Relaxed surfaces of ZrNbHgC (P63mc)

Miller indices refer to the conventional cell with roughly a = 3.3 Å, c = 14.5 Å. A slab's termination, or an adsorbate's site, needn't be the most stable one. Unless it was free, the lattice is the bulk crystal's, which may come from another functional.

A (0001) slab (2 C, 2 Hg, 2 Nb and 2 Zr atoms), relaxed in r2SCAN with the first 3 atoms held:
8
Lattice="3.2736 0 0 -1.6368 2.835 0 0 0 27.0295" pbc="T T F"
C 0 0 11.006
Zr 1.637 0.945 12.288
Hg 0 1.89 14.742
Hg 1.637 0.945 7.563
Nb 0 1.89 9.867
Nb 1.637 0.945 17.125
C 0 0 18.236
Zr 0 1.89 19.527
